Relaxed structures from a DFT study of a Si dangling bond (backed by one Ge, one O and one Si) near the interface of HfO2/SiO2 on Si0.5Ge0.5(001) strained to Si

They can include metastable forms and reference structures, such as a clean host or a free molecule. Learned potentials proposed many of the starting structures, and made any amorphous part.

A periodic cell (Ge40H3Hf33O130Si82, charge -1), relaxed in HSE06:
288
Lattice="10.8885 0 0 0 10.8885 0 1.0953 -0.3708 38.3968" pbc="T T T"
O 2.844 2.728 0.008
O 8.31 8.11 0.056
Si 4.026 3.841 0.175
Si 1.964 7.048 0.249
Si 9.457 9.255 0.151
Si 4.027 9.428 0.24
Si 1.596 1.72 0.282
Si 7.472 1.794 0.448
Si 7.207 6.96 0.355
Si 9.1 3.599 0.456
Si 0.197 8.095 1.448
Si 2.828 0.08 1.509
Ge 5.593 8.214 1.539
Si 8.468 0.026 1.577
Si 5.635 2.736 1.558
Si 3.017 5.476 1.578
Ge 0.065 2.781 1.679
Si 8.298 5.401 1.688
Si 4.244 1.369 2.923
Si 9.753 6.778 2.942
Ge 1.532 9.505 2.895
Ge 1.542 4.186 2.982
Ge 4.309 6.825 3.036
Ge 7.006 9.59 2.953
Ge 9.743 1.304 3.115
Ge 6.919 4.08 3.074
Si 2.906 2.735 4.311
Si 8.378 8.158 4.3
Si 5.574 0.014 4.352
Si 8.351 2.725 4.423
Si 0.158 5.479 4.41
Si 2.915 8.213 4.362
Ge 5.625 5.474 4.509
Ge 0.25 10.827 4.463
Ge 6.97 1.35 5.765
Ge 1.607 1.403 5.814
Ge 4.177 4.08 5.808
Si 9.713 4.09 5.795
Ge 1.558 6.837 5.761
Ge 7.061 6.869 5.834
Si 4.263 9.543 5.781
Ge 9.665 9.491 5.799
Si 2.948 0.012 7.199
Si 8.347 0.02 7.176
Ge 5.61 2.73 7.191
Si 11.05 2.73 7.191
Si 8.392 5.444 7.205
Si 2.888 5.496 7.197
Si 5.607 8.194 7.196
Ge 11.065 8.153 7.221
Ge 4.261 1.377 8.642
Si 9.69 1.363 8.568
Ge 1.547 4.11 8.579
Ge 6.991 4.111 8.607
Si 4.26 6.813 8.579
Ge 7.017 9.54 8.588
Ge 1.56 9.556 8.607
Ge 9.693 6.8 8.662
Ge 5.676 0.024 10.042
Si 10.994 -0.015 9.962
Si 8.347 2.703 9.972
Si 2.941 2.809 9.999
Si 5.58 5.456 9.987
Si 2.939 8.169 9.975
Si 8.35 8.203 10.04
Ge 11.081 5.436 10.072
Ge 1.533 1.375 11.236
Ge 9.622 4.067 11.42
Ge 6.961 6.804 11.381
Ge 1.591 6.859 11.44
Ge 4.296 9.512 11.409
Si 9.686 9.546 11.45
Ge 7.039 1.397 11.499
Si 4.289 4.125 11.451
Si 2.919 0.09 12.632
Ge 11.07 2.667 12.721
Si 2.955 5.493 12.834
Si 8.321 5.501 12.808
Si 11.028 8.173 12.812
Si 8.343 -0.039 12.916
Si 5.624 2.757 12.869
Ge 5.668 8.17 12.906
Ge 1.609 9.604 14.018
Si 4.229 1.331 14.134
Ge 1.465 4.166 14.075
Si 9.753 6.75 14.187
Ge 9.747 1.314 14.254
Ge 6.99 4.137 14.281
Ge 4.202 6.873 14.369
Ge 7.039 9.52 14.463
Si 2.614 2.548 15.328
Si 0.553 0.204 15.493
Si 8.739 3.038 15.495
Si 3.269 8.796 15.504
Si 5.05 10.448 15.479
Si 11.013 5.37 15.649
Si 5.862 5.772 15.627
Si 8.288 7.81 15.726
O 1.577 1.406 15.89
O 9.817 4.148 15.985
O 7.052 6.796 16.06
O 3.104 3.283 16.704
O 8.146 2.255 16.811
H 5.284 0.035 16.874
O 11.227 10.288 16.914
O 2.525 8.709 16.995
O 5.179 5.38 17.054
O 8.953 8.048 17.233
Si 1.309 9.373 17.849
Si 2.619 3.365 18.236
Si 7.891 2.718 18.327
O 6.497 3.536 18.332
O 1.099 3.953 18.395
O 10.043 5.903 18.392
Si 5.331 4.639 18.46
Si 9.826 7.5 18.486
O 11.255 8.251 18.535
O 9.262 3.449 18.832
O 2.7 1.888 18.877
O 3.84 4.197 18.942
Si 10.541 4.47 18.96
O 1.981 10.246 19.042
O 7.527 1.463 19.26
O 5.927 5.59 19.637
Si 2.089 0.762 19.831
O 9.05 7.78 19.933
O 0.59 1.279 20.217
O 6.698 10.071 20.299
O 10.769 4.681 20.545
Si 7.568 0.542 20.563
O 9.156 0.246 20.8
Si 6.394 5.186 21.131
O 2.954 0.607 21.187
Si 10.423 1.032 21.38
O 7.839 4.541 21.417
Si 9.223 7.988 21.526
Hf 6.026 8.789 21.605
O 5.299 4.157 21.777
O 6.387 6.654 21.845
O 7.09 1.216 21.947
O 3.276 5.77 22.003
O 10.373 8.944 21.961
Hf 9.741 4.465 22.13
O 10.057 2.408 22.236
O 4.181 8.239 22.23
O 9.341 6.572 22.376
O 7.873 8.547 22.354
O 2.862 3.164 22.509
Si 3.907 4.377 22.526
O 1.585 7.714 22.483
O 11.09 0.285 22.659
Si 3.043 7.197 22.704
O 5.457 10.251 22.895
Hf 3.148 1.047 23.09
O 11.296 4.812 23.477
Hf 0.725 9.244 23.455
Hf 7.605 6.631 23.639
O 2.626 9.97 23.61
Hf 6.602 0.855 23.832
O 4.909 1.935 23.89
O 1.608 1.83 24.057
O 3.864 4.606 24.182
O 6.493 5.01 24.158
Hf 10.46 1.553 24.268
O 8.428 1.989 24.329
O 8.876 4.874 24.277
O 3.373 7.214 24.377
O 5.909 7.607 24.382
Hf 4.477 9.195 24.441
Hf 1.864 3.839 24.5
Hf 10.449 6.04 25.05
O 11.487 7.837 24.99
O 8.751 7.445 25.103
O 10.662 10.62 25.058
O 6.245 10.163 25.214
Hf 7.525 3.613 25.339
Hf 5.068 5.924 25.318
O 3.737 0.339 25.402
O 11.024 3.071 25.586
O 6.594 1.684 25.846
O 1.398 5.492 25.783
Hf 4.559 2.193 26.023
O 2.736 3.014 26.22
O 5.61 4.013 26.267
Hf 2.182 7.324 26.333
O 3.734 8.781 26.348
O 6.722 6.276 26.661
O 3.779 6.032 26.836
O 8.635 9.772 26.844
O 9.81 6.004 26.929
Hf 6.854 -0.235 27.069
Hf 8.327 7.584 27.1
Hf 10.555 10.433 27.11
O 1.483 0.778 27.184
O 8.011 3.758 27.237
O 1.308 9.127 27.199
Hf 3.049 10.476 27.233
O 9.956 1.459 27.371
Hf 0.963 2.716 27.481
O 4.718 0.911 27.674
O 6.528 8.836 27.884
Hf 6.536 4.922 28.222
O 10.001 7.939 28.343
O 1.968 6.907 28.393
O 7.286 1.146 28.503
O 10.412 3.919 28.525
O 2.265 3.793 28.644
Hf 8.899 2.503 28.703
O 4.932 3.692 28.804
Hf 3.405 5.475 28.817
O 8.052 6.177 28.872
Hf 9.983 5.863 29.067
O 5.243 6.406 29.171
O 2.8 9.721 29.2
O 10.649 10.332 29.193
Hf 0.857 8.514 29.3
Hf 5.621 1.887 29.525
O 0.949 1.873 29.685
O 7.324 3.467 29.735
Hf 5.795 8.342 29.712
O 5.433 10.494 29.977
O 3.756 1.514 30.221
O 11.09 6.939 30.434
Hf 2.384 2.977 30.524
O 9.294 1.872 30.591
O 2.921 5.111 30.701
O 7.405 8.22 30.697
Hf 3.637 10.373 30.847
Hf 10.919 0.488 30.905
O 9.569 4.647 31.079
O 4.443 8.489 31.218
O 0.926 9.359 31.209
O 5.879 2.5 31.57
Hf 7.955 3.241 31.723
O 1.973 0.845 31.924
O 1.093 3.688 31.985
Si 10.611 4.492 32.292
Si 7.743 8.408 32.262
O 3.537 3.39 32.385
O 7.104 4.922 32.414
O 9.201 7.845 32.516
Hf 11.19 7.865 32.47
O 9.907 0.098 32.599
O 2.427 7.216 32.582
O 7.497 9.951 32.645
Si 4.856 2.601 32.84
Hf 2.544 5.189 32.782
O 11.27 5.81 32.936
O 7.841 1.704 32.95
O 3.243 9.841 33.02
O 6.539 7.59 33.078
O 4.277 1.12 33.198
Si 8.44 0.248 33.25
Si 2.77 0.474 33.313
O 4.764 5.955 33.267
Hf 4.088 7.954 33.284
O 9.809 3.576 33.397
Si 6.411 5.941 33.421
O 5.45 3.31 34.18
O 11.206 8.712 34.262
O 1.945 0.777 34.627
O 2.475 5.212 34.739
O 7.216 5.846 34.833
O 8.29 0.067 34.87
Si 10.015 3.424 35.061
O 3.452 7.621 35.137
O 11.537 2.869 35.408
O 8.816 2.499 35.576
O 9.664 4.904 35.585
O 9.29 7.453 35.575
O 3.508 2.522 35.653
Si 5.132 2.784 35.709
Si 10.782 8.133 35.7
O 6.221 1.56 35.823
Si 1.982 1.936 35.772
Si 8.518 6.049 35.798
Si 2.478 6.459 35.765
Si 7.832 1.239 35.883
O 11.859 6.982 36.042
O 10.837 9.2 36.95
O 5.463 3.77 36.963
O 1.901 1.223 37.218
O 2.894 5.892 37.226
O 7.907 5.957 37.294
O 8.151 0.786 37.384
H 5.721 9.605 37.39
H 10.649 3.632 37.509
O 3.997 7.946 38.218

A periodic cell (Ge80H8Hf66O260Si164), relaxed in HSE06:
578
Lattice="10.8885 10.8885 0 -10.8885 10.8885 0 1.0953 -0.3708 38.3968" pbc="T T T"
O -8.037 13.613 0.019
O 2.852 13.613 0.019
O -2.567 8.104 0.07
Si -1.426 9.255 0.149
O -2.567 18.992 0.07
Si -1.426 20.143 0.149
Si 1.969 7.044 0.244
Si -6.856 9.428 0.237
Si 4.032 9.428 0.237
Si -6.858 14.73 0.171
Si 4.03 14.73 0.171
Si 1.969 17.932 0.244
Si 1.6 1.719 0.277
Si 1.6 12.607 0.277
Si -3.673 6.954 0.353
Si -3.413 12.679 0.443
Si 7.476 12.679 0.443
Si -3.673 17.842 0.353
Si -1.78 3.6 0.452
Si -1.78 14.489 0.452
Si 0.206 8.095 1.447
Si 0.206 18.984 1.447
Ge -5.287 8.214 1.534
Ge 5.602 8.214 1.534
Si -8.056 10.967 1.508
Si 2.833 10.967 1.508
Si 3.016 5.47 1.578
Si -2.42 10.912 1.576
Si 8.469 10.912 1.576
Si -5.246 13.625 1.556
Si 5.642 13.625 1.556
Si 3.016 16.359 1.578
Ge 0.07 2.784 1.675
Si -2.581 5.396 1.692
Ge 0.07 13.672 1.675
Si -2.581 16.284 1.692
Si -1.125 6.777 2.936
Ge -9.352 9.504 2.89
Ge 1.537 9.504 2.89
Si -6.638 12.257 2.916
Si 4.251 12.257 2.916
Si -1.125 17.665 2.936
Ge 1.544 4.183 2.982
Ge -6.579 6.829 3.024
Ge 4.309 6.829 3.024
Ge -3.879 9.586 2.952
Ge 7.009 9.586 2.952
Ge 1.544 15.071 2.982
Ge -1.143 1.307 3.107
Ge -3.967 4.08 3.072
Ge -1.143 12.195 3.107
Ge -3.967 14.969 3.072
Si -2.505 8.152 4.3
Si -5.31 10.903 4.349
Si 5.579 10.903 4.349
Si -7.977 13.619 4.311
Si 2.912 13.619 4.311
Si -2.505 19.041 4.3
Si -2.535 2.724 4.421
Si 0.162 5.479 4.412
Si -7.971 8.213 4.362
Si 2.917 8.213 4.362
Si -2.535 13.613 4.421
Si 0.162 16.367 4.412
Ge -5.264 5.478 4.496
Ge 5.624 5.478 4.496
Ge -10.635 10.828 4.452
Ge 0.253 10.828 4.452
Ge 1.608 1.395 5.809
Si -1.174 4.088 5.79
Ge 4.184 4.085 5.801
Ge 1.567 6.831 5.76
Ge -3.828 6.86 5.828
Ge 7.06 6.86 5.828
Si -6.621 9.543 5.774
Ge -1.216 9.494 5.79
Si 4.268 9.543 5.774
Ge 9.673 9.494 5.79
Ge -3.912 12.232 5.763
Ge 6.976 12.232 5.763
Ge 1.608 12.283 5.809
Si -1.174 14.977 5.79
Ge 4.184 14.973 5.801
Ge 1.567 17.72 5.76
Si 0.163 2.726 7.186
Si -2.497 5.436 7.203
Si 2.896 5.492 7.202
Si -5.278 8.192 7.19
Ge 0.183 8.154 7.214
Si 5.61 8.192 7.19
Si -7.938 10.896 7.199
Si -2.537 10.902 7.177
Si 2.951 10.896 7.199
Si 8.352 10.902 7.177
Ge -5.274 13.618 7.184
Si 0.163 13.614 7.186
Ge 5.614 13.618 7.184
Si -2.497 16.325 7.203
Si 2.896 16.38 7.202
Ge 0.183 19.043 7.214
Si -1.196 1.36 8.565
Ge -3.894 4.101 8.607
Ge 1.548 4.102 8.572
Si -6.617 6.812 8.579
Ge -1.194 6.801 8.648
Si 4.271 6.812 8.579
Ge -3.871 9.533 8.584
Ge 7.018 9.533 8.584
Ge -9.324 9.551 8.607
Ge 1.565 9.551 8.607
Si -1.196 12.248 8.565
Ge -6.624 12.267 8.633
Ge 4.264 12.267 8.633
Ge -3.894 14.99 8.607
Ge 1.549 14.991 8.572
Ge -1.194 17.689 8.648
Si 2.94 2.805 9.996
Si 5.592 5.453 9.991
Si -7.94 8.168 9.979
Si -2.535 8.195 10.035
Si 2.949 8.168 9.979
Si 8.354 8.195 10.035
Ge -5.211 10.91 10.036
Si 0.112 10.873 9.961
Ge 5.677 10.91 10.036
Si 11 10.873 9.961
Si -2.544 13.58 9.978
Si 8.345 13.58 9.978
Si 2.94 13.694 9.996
Si 5.592 16.341 9.991
Ge 0.192 5.434 10.059
Ge 0.192 16.322 10.059
Ge 1.545 1.365 11.234
Ge 1.545 12.254 11.234
Ge -1.264 4.069 11.411
Si 4.294 4.118 11.442
Ge -3.92 6.805 11.385
Ge 1.591 6.85 11.43
Ge 6.969 6.805 11.385
Ge -6.587 9.514 11.409
Si -1.206 9.544 11.437
Ge 4.302 9.514 11.409
Si 9.682 9.544 11.437
Ge -1.264 14.957 11.411
Si 4.294 15.006 11.442
Ge 1.591 17.738 11.43
Ge -3.853 12.273 11.504
Ge 7.035 12.273 11.504
Si -7.966 10.973 12.644
Si 2.922 10.973 12.644
Ge 0.159 2.634 12.702
Ge 0.159 13.523 12.702
Si -2.592 5.468 12.816
Si 2.977 5.509 12.825
Si 0.161 8.19 12.797
Si -2.592 16.357 12.816
Si 2.977 16.398 12.825
Si 0.161 19.078 12.797
Ge -5.216 8.169 12.908
Ge 5.672 8.169 12.908
Si -2.548 10.832 12.919
Si 8.341 10.832 12.919
Si -5.271 13.638 12.872
Si 5.617 13.638 12.872
Ge 1.551 4.072 14.012
Ge -9.277 9.605 14.033
Ge 1.611 9.605 14.033
Ge 1.551 14.961 14.012
Si -6.648 12.206 14.146
Si 4.24 12.206 14.146
Si -1.201 6.823 14.154
Si -1.201 17.711 14.154
Ge -1.139 12.172 14.255
Ge 9.749 12.172 14.255
Ge -3.93 15.012 14.306
Ge 6.959 15.012 14.306
Ge 4.207 6.885 14.38
Ge 4.208 17.773 14.38
Ge -3.856 9.515 14.474
Ge 7.032 9.515 14.474
Si 0 5.221 15.335
Si 0 16.109 15.335
Si 2.637 2.509 15.372
Si 2.637 13.397 15.372
Si 0.551 0.192 15.516
Si -2.192 2.98 15.485
Si -7.623 8.798 15.522
Si 3.265 8.798 15.522
Si -5.831 10.448 15.5
Si 5.057 10.448 15.5
Si 0.552 11.08 15.516
Si -2.192 13.869 15.485
Si -5.039 5.774 15.656
Si 5.849 5.774 15.656
Si -2.626 7.826 15.771
Si 8.263 7.826 15.771
O 1.566 1.402 15.916
O -1.083 4.112 15.931
O 1.566 12.29 15.916
O -1.083 15.001 15.931
O -3.824 6.772 16.085
O 7.065 6.772 16.085
H 0.745 5.867 16.435
H 0.746 16.756 16.435
O 3.092 3.296 16.718
O 3.092 14.185 16.718
O -2.729 13.114 16.826
O 8.159 13.114 16.826
O 0.334 10.275 16.926
H -5.586 10.925 16.891
H 5.303 10.925 16.891
O 0.334 21.164 16.926
O 2.51 8.691 17.002
O 2.51 19.58 17.002
O 5.143 5.409 17.072
O 5.143 16.297 17.072
O -1.929 8.062 17.247
O -1.929 18.951 17.247
Si 1.311 9.374 17.874
Si 1.311 20.263 17.874
Si 2.611 3.37 18.262
O -0.818 5.911 18.329
Si -3.009 13.614 18.336
Si 7.88 13.614 18.336
Si 2.611 14.258 18.262
O -4.397 14.44 18.265
O 6.491 14.44 18.265
O -0.818 16.8 18.329
O 1.093 3.979 18.375
O 1.093 14.867 18.375
Si 5.327 4.647 18.471
Si -1.064 7.499 18.511
O 0.37 8.243 18.541
Si 5.327 15.535 18.471
Si -1.064 18.388 18.511
O 0.37 19.132 18.541
O -1.636 3.475 18.802
O -1.636 14.363 18.802
O -8.203 12.78 18.882
O 2.685 12.78 18.882
O 3.837 4.199 18.953
Si -0.355 4.487 18.965
O -8.897 10.254 19.047
O 1.992 10.254 19.047
O 3.837 15.087 18.953
Si -0.355 15.376 18.965
O -3.391 12.385 19.284
O 7.497 12.385 19.284
O -4.945 5.578 19.641
O 5.944 5.578 19.641
O -1.842 7.756 19.94
Si -8.798 11.654 19.856
Si 2.09 11.654 19.856
O -1.842 18.645 19.94
O 0.589 1.276 20.225
O 0.589 12.165 20.225
O -4.196 10.08 20.301
O 6.692 10.08 20.301
O -0.137 4.711 20.537
O -0.137 15.6 20.537
Si -3.329 11.439 20.577
Si 7.559 11.439 20.577
O -1.736 11.15 20.775
O 9.152 11.15 20.775
Si -4.484 5.192 21.146
Si -4.484 16.081 21.146
O -7.927 11.498 21.199
O 2.961 11.498 21.199
Si -0.476 1.037 21.388
O -3.041 4.539 21.412
Si -0.476 11.925 21.388
O -3.041 15.428 21.412
Si -1.661 7.992 21.539
Si -1.661 18.881 21.539
Hf -4.863 8.804 21.627
Hf 6.026 8.804 21.627
O -4.486 6.666 21.842
O 6.402 6.666 21.842
O -5.584 15.053 21.781
O 5.304 15.053 21.781
O -0.497 8.946 21.93
O -0.497 19.834 21.93
O 3.28 5.772 22.003
O -3.792 12.104 21.964
O 7.097 12.104 21.964
O 3.28 16.661 22.003
O -0.833 2.419 22.231
Hf -1.147 4.471 22.15
O -6.708 8.241 22.21
O 4.181 8.241 22.21
O -0.833 13.307 22.231
Hf -1.147 15.359 22.15
O -1.546 6.579 22.385
O -3.005 8.565 22.359
O 7.884 8.565 22.359
O -1.546 17.467 22.385
O 2.874 3.164 22.513
Si 3.912 4.382 22.534
O 1.587 7.714 22.481
O 2.874 14.053 22.513
Si 3.912 15.27 22.534
O 1.587 18.603 22.481
O 0.174 0.283 22.667
Si 3.047 7.202 22.703
O 0.174 11.172 22.667
Si 3.047 18.09 22.703
O -5.444 10.267 22.906
O 5.444 10.267 22.906
Hf -7.726 11.938 23.114
Hf 3.162 11.938 23.114
O 0.414 4.816 23.477
Hf 0.725 9.243 23.455
O 0.414 15.704 23.477
Hf 0.725 20.132 23.455
O -8.268 9.97 23.61
O 2.62 9.97 23.61
Hf -3.28 6.646 23.654
Hf -3.28 17.535 23.654
Hf -4.283 11.748 23.854
Hf 6.606 11.748 23.854
O -5.969 12.838 23.905
O 4.919 12.838 23.905
O 1.606 1.829 24.052
O 1.606 12.718 24.052
O 3.866 4.616 24.187
O -4.39 5.023 24.156
O 3.866 15.505 24.187
O -4.39 15.911 24.156
Hf -0.428 1.552 24.283
O -2.007 4.878 24.272
Hf -0.428 12.441 24.283
O -2.458 12.883 24.332
O 8.431 12.883 24.332
O -2.007 15.766 24.272
O 3.379 7.225 24.375
O -4.978 7.622 24.376
O 5.911 7.622 24.376
O 3.379 18.114 24.375
Hf 1.868 3.84 24.506
Hf -6.417 9.205 24.455
Hf 4.472 9.205 24.455
Hf 1.868 14.729 24.506
O 0.601 7.838 24.988
O 0.601 18.726 24.988
Hf -0.436 6.042 25.059
O -2.13 7.451 25.11
O -0.223 10.62 25.064
O 10.665 10.62 25.064
Hf -0.436 16.93 25.059
O -2.13 18.34 25.11
O -4.642 10.167 25.223
O 6.246 10.167 25.223
Hf 5.071 5.932 25.321
Hf -3.362 14.508 25.344
Hf 7.526 14.508 25.344
Hf 5.071 16.821 25.321
O -7.151 11.233 25.393
O 3.738 11.233 25.393
O 0.141 3.077 25.588
O 0.141 13.965 25.588
O 1.404 5.495 25.785
O 1.404 16.383 25.785
O -4.287 12.577 25.858
O 6.601 12.577 25.858
Hf -6.323 13.089 26.038
Hf 4.565 13.089 26.038
O 2.74 3.015 26.22
O 2.74 13.903 26.22
Hf 2.184 7.327 26.338
O -5.276 14.908 26.261
O 5.613 14.908 26.261
Hf 2.184 18.216 26.338
O -7.152 8.786 26.354
O 3.736 8.786 26.354
O -4.161 6.278 26.658
O 6.728 6.278 26.658
O 3.783 6.039 26.837
O -2.252 9.775 26.85
O 8.636 9.775 26.85
O 3.783 16.927 26.837
O -1.074 6.005 26.935
O -1.074 16.893 26.935
Hf -2.558 7.589 27.111
Hf 8.33 7.589 27.111
Hf -0.333 10.435 27.117
Hf 10.555 10.435 27.117
Hf -4.036 10.652 27.084
Hf 6.853 10.652 27.084
O 1.484 0.781 27.183
O -2.874 3.763 27.239
O 1.309 9.128 27.201
Hf -7.841 10.48 27.239
Hf 3.047 10.48 27.239
O 1.484 11.669 27.183
O -2.874 14.651 27.239
O 1.309 20.017 27.201
O -0.931 1.464 27.37
O -0.931 12.352 27.37
Hf 0.965 2.718 27.488
Hf 0.965 13.607 27.488
O -6.168 11.793 27.674
O 4.721 11.793 27.674
O -4.354 8.829 27.889
O 6.534 8.829 27.889
Hf -4.349 4.926 28.225
Hf -4.349 15.814 28.225
O -0.885 7.941 28.349
O -0.885 18.829 28.349
O 1.97 6.909 28.394
O 1.97 17.797 28.394
O -0.474 3.921 28.529
O -3.599 12.036 28.51
O 7.29 12.036 28.51
O -0.474 14.809 28.529
O 2.27 3.792 28.646
O 2.27 14.681 28.646
Hf -1.987 13.394 28.707
Hf 8.902 13.394 28.707
Hf 3.406 5.476 28.819
O -5.951 14.574 28.794
O 4.938 14.574 28.794
Hf 3.406 16.365 28.819
O -2.835 6.181 28.873
O -2.835 17.07 28.873
Hf -0.903 5.864 29.075
Hf -0.903 16.753 29.075
O -5.642 6.402 29.173
O 5.247 6.402 29.173
O -8.089 9.725 29.2
O 2.799 9.725 29.2
O -0.237 10.335 29.197
O 10.651 10.335 29.197
Hf 0.86 8.516 29.304
Hf 0.86 19.405 29.304
Hf -5.263 12.778 29.53
Hf 5.626 12.778 29.53
O 0.952 1.874 29.683
Hf -5.089 8.339 29.718
Hf 5.8 8.339 29.718
O 0.952 12.762 29.683
O -3.562 14.36 29.737
O 7.327 14.36 29.737
O -5.453 10.49 29.974
O 5.436 10.49 29.974
O -7.127 12.402 30.224
O 3.761 12.402 30.224
O 0.205 6.941 30.439
O 0.205 17.83 30.439
Hf 2.387 2.976 30.527
Hf 2.387 13.864 30.527
O -1.591 12.765 30.594
O 9.298 12.765 30.594
O 2.926 5.111 30.701
O -3.479 8.218 30.702
O 7.41 8.218 30.702
O 2.926 16 30.701
Hf -7.247 10.372 30.848
Hf 3.641 10.372 30.848
Hf 0.034 11.379 30.909
Hf 10.923 11.379 30.909
O -1.317 4.652 31.082
O -1.317 15.54 31.082
O -6.444 8.487 31.22
O 4.444 8.487 31.22
O 0.929 9.362 31.212
O 0.929 20.25 31.212
O -5.005 13.39 31.572
O 5.883 13.39 31.572
Hf -2.929 14.132 31.726
Hf 7.959 14.132 31.726
O 1.977 0.85 31.925
O 1.977 11.738 31.925
O 1.096 3.691 31.985
O 1.096 14.579 31.985
Si -0.273 4.496 32.293
Si -3.143 8.41 32.268
Si 7.746 8.41 32.268
Si -0.273 15.384 32.293
O 3.54 3.391 32.387
O -3.781 4.924 32.418
O 3.54 14.28 32.387
O -3.781 15.813 32.418
O -1.685 7.847 32.525
Hf 0.304 7.867 32.471
O -1.685 18.736 32.525
Hf 0.304 18.756 32.471
O 2.431 7.218 32.585
O -3.39 9.954 32.647
O 7.498 9.954 32.647
O -0.978 10.989 32.602
O 9.91 10.989 32.602
O 2.431 18.106 32.585
Hf 2.548 5.191 32.782
Si -6.03 13.492 32.84
Si 4.859 13.492 32.84
Hf 2.548 16.08 32.782
O 0.385 5.812 32.939
O 0.385 16.701 32.939
O -7.641 9.844 33.02
O 3.247 9.844 33.02
O -3.044 12.596 32.957
O 7.844 12.596 32.957
O -4.347 7.593 33.084
O 6.541 7.593 33.084
O -6.608 12.012 33.204
O 4.281 12.012 33.204
O 4.766 5.957 33.27
Hf -6.797 7.957 33.285
Hf 4.091 7.957 33.285
Si -2.446 11.138 33.251
Si 8.442 11.138 33.251
Si -8.114 11.364 33.313
Si 2.774 11.364 33.313
O 4.766 16.845 33.27
O -1.075 3.578 33.399
Si -4.475 5.944 33.423
Si 6.413 5.944 33.423
O -1.075 14.466 33.399
O -5.436 14.202 34.181
O 5.453 14.202 34.181
O 0.323 8.712 34.266
O 0.323 19.601 34.266
O 1.949 0.779 34.628
O 1.949 11.667 34.628
O 2.475 5.211 34.741
O 2.475 16.099 34.741
O -3.67 5.847 34.838
O -3.67 16.735 34.838
O -2.594 10.956 34.873
O 8.294 10.956 34.873
Si -0.869 3.425 35.059
O 3.454 7.622 35.141
Si -0.869 14.314 35.059
O 3.454 18.51 35.141
O 0.651 2.87 35.416
O 0.651 13.759 35.416
O -1.22 4.904 35.589
O -1.595 7.454 35.584
O -2.065 13.389 35.585
O 8.823 13.389 35.585
O -1.22 15.793 35.589
O -1.595 18.343 35.584
O 3.512 2.524 35.662
Si -0.102 8.132 35.7
O 3.512 13.413 35.662
Si -5.753 13.674 35.707
Si 5.135 13.674 35.707
Si -0.102 19.021 35.7
Si 1.985 1.938 35.77
Si -2.367 6.049 35.797
Si 2.48 6.46 35.762
O -4.663 12.453 35.829
O 6.225 12.453 35.829
Si 1.985 12.826 35.77
Si -2.367 16.937 35.797
Si 2.48 17.348 35.762
Si -3.053 12.129 35.881
Si 7.835 12.129 35.881
O 0.975 6.983 36.052
O 0.975 17.872 36.052
O -0.049 9.201 36.953
O -5.424 14.661 36.965
O 5.464 14.661 36.965
O -0.049 20.089 36.953
O 1.905 1.224 37.219
O 2.897 5.889 37.226
O 1.905 12.112 37.219
O 2.897 16.778 37.226
O -2.975 5.955 37.297
O -2.975 16.843 37.297
H -5.166 9.609 37.388
H 5.722 9.609 37.388
O -2.739 11.673 37.386
O 8.15 11.673 37.386
H -0.224 3.652 37.514
H -0.224 14.54 37.514
O -6.882 7.94 38.226
O 4.006 7.94 38.226
